Relaxed structures: Pm-3m LaPd3(100) on Cmcm NbB(001)

4 cells of LaPd3(100) on 5 of NbB(001), with [001] along [010]; the film is strained by +4.3% and −1.6% in the plane and −0.9% along its normal. The learned potential PET-MAD placed the film on the substrate, for up to three pairs of terminations. DFT then relaxed up to 6 Å on each side of the interface, with the rest of the substrate held and the rest of the film rigid, and the same atoms of each slab alone.

The interface (40 B, 12 La, 40 Nb and 36 Pd atoms), relaxed in r2SCAN+rVV10:
128
Lattice="0 8.7249 0 -8.2306 4.3624 0 0 0 38.4" pbc="T T F"
Nb 0.001 1.194 7.503
Nb -4.938 5.556 7.503
Nb -1.646 5.556 7.503
Nb -6.584 9.918 7.503
Nb -3.292 9.918 7.503
B -6.584 3.954 7.584
B -3.291 3.954 7.584
B -8.23 8.316 7.584
B -4.938 8.316 7.584
B -1.645 8.316 7.584
Nb -4.938 3.082 9.008
Nb -1.646 3.082 9.008
Nb -6.584 7.444 9.008
Nb -3.292 7.444 9.008
Nb 0 7.444 9.008
B -6.585 4.902 9.08
B -3.293 4.902 9.08
B -0.001 4.902 9.08
B -4.939 9.265 9.08
B -1.647 9.265 9.08
Nb 0 1.273 10.63
B -6.585 3.857 10.648
B -3.293 3.857 10.648
B -0.001 3.857 10.648
Nb -4.939 5.636 10.63
Nb -1.646 5.636 10.63
B -4.939 8.219 10.648
B -1.647 8.219 10.648
Nb -6.585 9.998 10.63
Nb -3.292 9.998 10.63
Nb -4.938 3.094 12.222
Nb -1.646 3.094 12.222
B -6.585 4.875 12.222
B -3.292 4.875 12.222
B 0 4.875 12.222
Nb -6.584 7.457 12.222
Nb -3.292 7.457 12.222
Nb 0 7.457 12.222
B -4.938 9.238 12.222
B -1.646 9.238 12.222
B -6.583 3.863 13.795
B -3.291 3.86 13.799
Nb -8.229 5.639 13.801
Nb -4.933 5.638 13.8
Nb -1.64 5.637 13.8
B -8.229 8.223 13.803
B -4.939 8.224 13.802
B -1.646 8.224 13.799
Nb -6.583 9.998 13.802
Nb -3.294 9.998 13.798
Nb -4.943 3.105 15.394
Nb -1.649 3.107 15.394
B -6.584 4.883 15.373
B -3.284 4.88 15.37
Nb -6.586 7.466 15.398
Nb -3.292 7.471 15.392
B -8.221 9.239 15.388
B -4.946 9.238 15.386
B -1.653 9.242 15.37
Nb -8.226 11.831 15.393
B -6.583 3.839 16.945
Nb -0.015 1.292 16.985
B -3.295 3.826 16.952
Nb -4.916 5.655 16.977
Nb -1.611 5.654 16.978
B -8.229 8.192 16.997
B -4.935 8.19 16.993
B -1.641 8.184 16.955
Nb -6.577 10.024 16.99
Nb -3.315 10.02 16.975
B -3.208 4.845 18.384
B -6.583 4.859 18.396
B -1.738 9.202 18.389
Nb -6.582 7.404 18.526
B -8.177 9.191 18.508
B -4.986 9.183 18.507
Nb -1.686 3.081 18.558
Nb -4.965 3.191 18.582
Nb -3.257 7.436 18.558
Nb -8.202 11.906 18.576
Pd -1.351 5.655 19.967
Pd -6.573 9.912 19.967
Pd -3.566 10.011 19.952
Pd -0.931 0.812 20.262
Pd -3.977 5.16 20.279
Pd -6.571 5.468 20.485
Pd -0.073 3.374 20.695
Pd -4.848 7.732 20.701
La -2.566 3.427 22.31
La -2.373 7.803 22.312
La -6.589 12.094 22.339
Pd -0.401 5.606 22.569
Pd -4.548 9.972 22.555
Pd -0.365 1.317 22.795
Pd -4.578 5.683 22.797
La -6.589 7.833 22.819
Pd -4.525 3.426 24.532
Pd -0.423 7.789 24.535
Pd -0.516 3.502 24.622
Pd -2.44 5.648 24.557
Pd -4.433 7.863 24.621
Pd -2.508 10.012 24.556
Pd -6.589 10.083 24.624
Pd -6.587 5.545 24.687
Pd -0.415 1.284 26.655
La -2.476 3.465 26.651
Pd -4.53 5.646 26.655
Pd -0.415 5.646 26.655
La -6.591 7.828 26.651
La -2.476 7.828 26.651
Pd -4.53 10.008 26.655
La -6.591 12.19 26.651
Pd -6.584 5.647 28.735
Pd -2.469 5.647 28.735
Pd -6.584 10.009 28.735
Pd -2.469 10.009 28.735
Pd -4.53 3.461 28.775
Pd -0.415 3.461 28.775
Pd -4.53 7.824 28.775
Pd -0.415 7.824 28.775
Pd -0.413 1.277 30.547
Pd -4.529 5.639 30.547
Pd -0.413 5.639 30.547
Pd -4.529 10.002 30.547
La -2.471 3.465 30.926
La -6.586 7.827 30.926
La -2.471 7.827 30.926
La -6.586 12.189 30.926

The strained slab of Pm-3m LaPd3(100) alone (12 La and 36 Pd atoms), relaxed in r2SCAN+rVV10:
48
Lattice="0 8.7249 0 -8.2306 4.3624 0 0 0 24" pbc="T T F"
Pd -0.873 0.711 6.72
Pd -0.87 6.289 6.712
Pd -3.557 5.353 6.757
Pd -3.559 10.357 6.756
Pd -0.344 3.497 6.936
Pd -6.427 5.777 6.979
Pd -4.587 7.853 6.977
Pd -6.437 9.913 6.984
La -6.603 12.204 8.493
La -2.544 3.483 8.625
La -2.4 7.837 8.632
La -6.601 7.836 8.998
Pd -0.391 1.353 9.2
Pd -0.389 5.604 9.187
Pd -4.575 5.677 9.174
Pd -4.575 9.994 9.169
Pd -4.552 3.472 10.949
Pd -0.413 7.838 10.946
Pd -0.491 3.481 11.031
Pd -6.59 5.597 11.042
Pd -2.485 5.659 10.989
Pd -4.471 7.838 11.027
Pd -2.49 10.019 10.991
Pd -6.592 10.079 11.039
Pd -0.42 1.294 13.019
La -2.481 3.476 13.014
Pd -4.535 5.657 13.019
Pd -0.42 5.657 13.019
La -6.596 7.838 13.014
La -2.481 7.838 13.014
Pd -4.535 10.019 13.019
La -6.596 12.201 13.014
Pd -4.535 3.472 15.138
Pd -0.42 3.472 15.138
Pd -6.589 5.657 15.098
Pd -2.474 5.657 15.098
Pd -4.535 7.834 15.138
Pd -0.42 7.834 15.138
Pd -6.589 10.02 15.098
Pd -2.474 10.02 15.098
Pd -0.418 1.288 16.91
Pd -4.533 5.65 16.91
Pd -0.418 5.65 16.91
Pd -4.533 10.013 16.91
La -2.476 3.475 17.29
La -6.591 7.838 17.29
La -2.476 7.838 17.29
La -6.591 12.2 17.29

The interface (40 B, 12 La, 40 Nb and 36 Pd atoms), relaxed in r2SCAN+rVV10:
128
Lattice="0 8.7249 0 -8.2306 4.3624 0 0 0 38.4" pbc="T T F"
Nb 0.001 1.194 7.354
B -6.584 3.954 7.436
B -3.291 3.954 7.436
Nb -4.938 5.556 7.354
Nb -1.646 5.556 7.354
B -8.23 8.316 7.436
B -4.938 8.316 7.436
B -1.645 8.316 7.436
Nb -6.584 9.918 7.354
Nb -3.292 9.918 7.354
Nb -4.938 3.082 8.86
Nb -1.646 3.082 8.86
B -6.585 4.902 8.932
B -3.293 4.902 8.932
B -0.001 4.902 8.932
Nb -6.584 7.444 8.86
Nb -3.292 7.444 8.86
Nb 0 7.444 8.86
B -4.939 9.265 8.932
B -1.647 9.265 8.932
Nb 0 1.273 10.482
B -6.585 3.857 10.5
B -3.293 3.857 10.5
B -0.001 3.857 10.5
Nb -4.939 5.636 10.482
Nb -1.646 5.636 10.482
B -4.939 8.219 10.5
B -1.647 8.219 10.5
Nb -6.585 9.998 10.482
Nb -3.292 9.998 10.482
Nb -4.938 3.094 12.074
Nb -1.646 3.094 12.074
B -6.585 4.875 12.074
B -3.292 4.875 12.074
B 0 4.875 12.074
Nb -6.584 7.457 12.074
Nb -3.292 7.457 12.074
Nb 0 7.457 12.074
B -4.938 9.238 12.074
B -1.646 9.238 12.074
B -6.582 3.859 13.649
B -0.001 3.862 13.65
B -4.937 8.224 13.649
B -1.647 8.223 13.649
B -3.29 3.862 13.654
Nb -8.226 5.635 13.657
Nb -4.932 5.633 13.66
Nb -1.646 5.634 13.658
Nb -6.582 9.998 13.654
Nb -3.287 9.998 13.656
Nb -4.937 3.11 15.245
Nb -1.655 3.11 15.248
B -6.58 4.879 15.225
B -3.291 4.881 15.242
B -0.005 4.878 15.224
Nb -6.588 7.467 15.244
Nb -0.003 7.469 15.243
B -4.936 9.237 15.217
B -1.645 9.235 15.217
Nb -3.295 7.464 15.25
B -6.579 3.835 16.788
B -3.294 3.849 16.825
B -0.003 3.838 16.785
B -4.937 8.176 16.781
B -1.641 8.173 16.782
Nb -6.582 10.005 16.849
Nb -8.222 5.645 16.851
Nb -4.924 5.646 16.875
Nb -1.651 5.647 16.873
Nb -3.284 10.006 16.858
B -1.628 9.146 18.215
B -4.953 9.155 18.21
B -6.569 4.827 18.251
B -3.291 4.838 18.349
B -0.012 4.829 18.253
Nb -4.926 3.132 18.382
Nb -1.648 3.139 18.384
Nb -6.636 7.515 18.407
Nb -8.172 11.878 18.414
Nb -3.29 7.565 18.494
La -1.292 5.401 20.74
La -1.216 0.935 20.821
Pd -3.308 3.188 20.795
La -5.331 5.382 20.75
La -5.424 9.659 20.808
Pd -7.484 7.515 21
Pd -7.387 11.87 21.028
Pd -3.327 7.541 21.218
Pd -5.317 3.198 22.889
Pd -1.309 3.199 22.892
Pd -3.312 5.299 22.919
Pd -7.408 5.352 22.914
Pd -5.45 7.531 22.923
Pd -1.2 7.535 22.926
Pd -7.46 9.709 22.915
Pd -3.321 9.803 22.89
Pd -3.317 7.553 24.922
La -1.259 1.006 24.985
Pd -3.315 3.178 24.988
La -5.372 5.362 24.999
La -1.259 5.364 25.004
Pd -7.441 7.543 24.971
La -5.373 9.73 24.987
Pd -7.421 11.908 24.965
Pd -5.373 3.187 27.004
Pd -1.258 3.187 27.004
Pd -7.433 5.365 27.006
Pd -3.318 5.365 27.006
Pd -5.373 7.549 27.004
Pd -1.258 7.549 27.004
Pd -7.433 9.728 27.006
Pd -3.318 9.728 27.006
Pd -3.32 3.183 29.031
Pd -7.435 7.546 29.031
Pd -3.32 7.546 29.031
Pd -7.435 11.908 29.031
La -1.259 1.006 29.148
La -5.375 5.368 29.148
La -1.259 5.368 29.148
La -5.375 9.731 29.148
Pd -5.379 3.184 31.015
Pd -1.263 3.184 31.015
Pd -7.436 5.361 31.04
Pd -3.32 5.361 31.04
Pd -5.379 7.546 31.015
Pd -1.263 7.546 31.015
Pd -7.436 9.723 31.04
Pd -3.32 9.723 31.04

The strained slab of Pm-3m LaPd3(100) alone (12 La and 36 Pd atoms), relaxed in r2SCAN+rVV10:
48
Lattice="0 8.7249 0 -8.2306 4.3624 0 0 0 24" pbc="T T F"
La -1.262 0.981 6.872
La -5.378 5.342 6.872
La -1.263 5.343 6.873
La -5.377 9.704 6.872
Pd -3.32 3.156 7.251
Pd -7.434 7.519 7.251
Pd -3.319 7.52 7.252
Pd -7.434 11.883 7.251
Pd -5.377 3.159 9.04
Pd -1.262 3.16 9.04
Pd -7.435 5.339 9.006
Pd -3.32 5.338 9.005
Pd -5.377 7.522 9.04
Pd -1.262 7.522 9.04
Pd -7.434 9.701 9.005
Pd -3.32 9.701 9.006
La -1.262 0.979 11.12
Pd -3.32 3.16 11.09
La -5.378 5.341 11.119
La -1.262 5.342 11.119
Pd -7.435 7.522 11.09
Pd -3.319 7.522 11.09
La -5.378 9.703 11.119
Pd -7.435 11.885 11.091
Pd -5.376 3.163 13.132
Pd -1.26 3.163 13.132
Pd -7.436 5.342 13.135
Pd -3.321 5.342 13.135
Pd -5.376 7.526 13.132
Pd -1.26 7.526 13.132
Pd -7.436 9.705 13.135
Pd -3.321 9.705 13.135
Pd -3.322 3.16 15.159
Pd -7.438 7.523 15.159
Pd -3.322 7.523 15.159
Pd -7.438 11.885 15.159
La -1.262 0.983 15.276
La -5.377 5.345 15.276
La -1.262 5.345 15.276
La -5.377 9.707 15.276
Pd -5.381 3.161 17.143
Pd -1.266 3.161 17.143
Pd -5.381 7.523 17.143
Pd -1.266 7.523 17.143
Pd -7.438 5.337 17.169
Pd -3.323 5.337 17.169
Pd -7.438 9.7 17.169
Pd -3.323 9.7 17.169
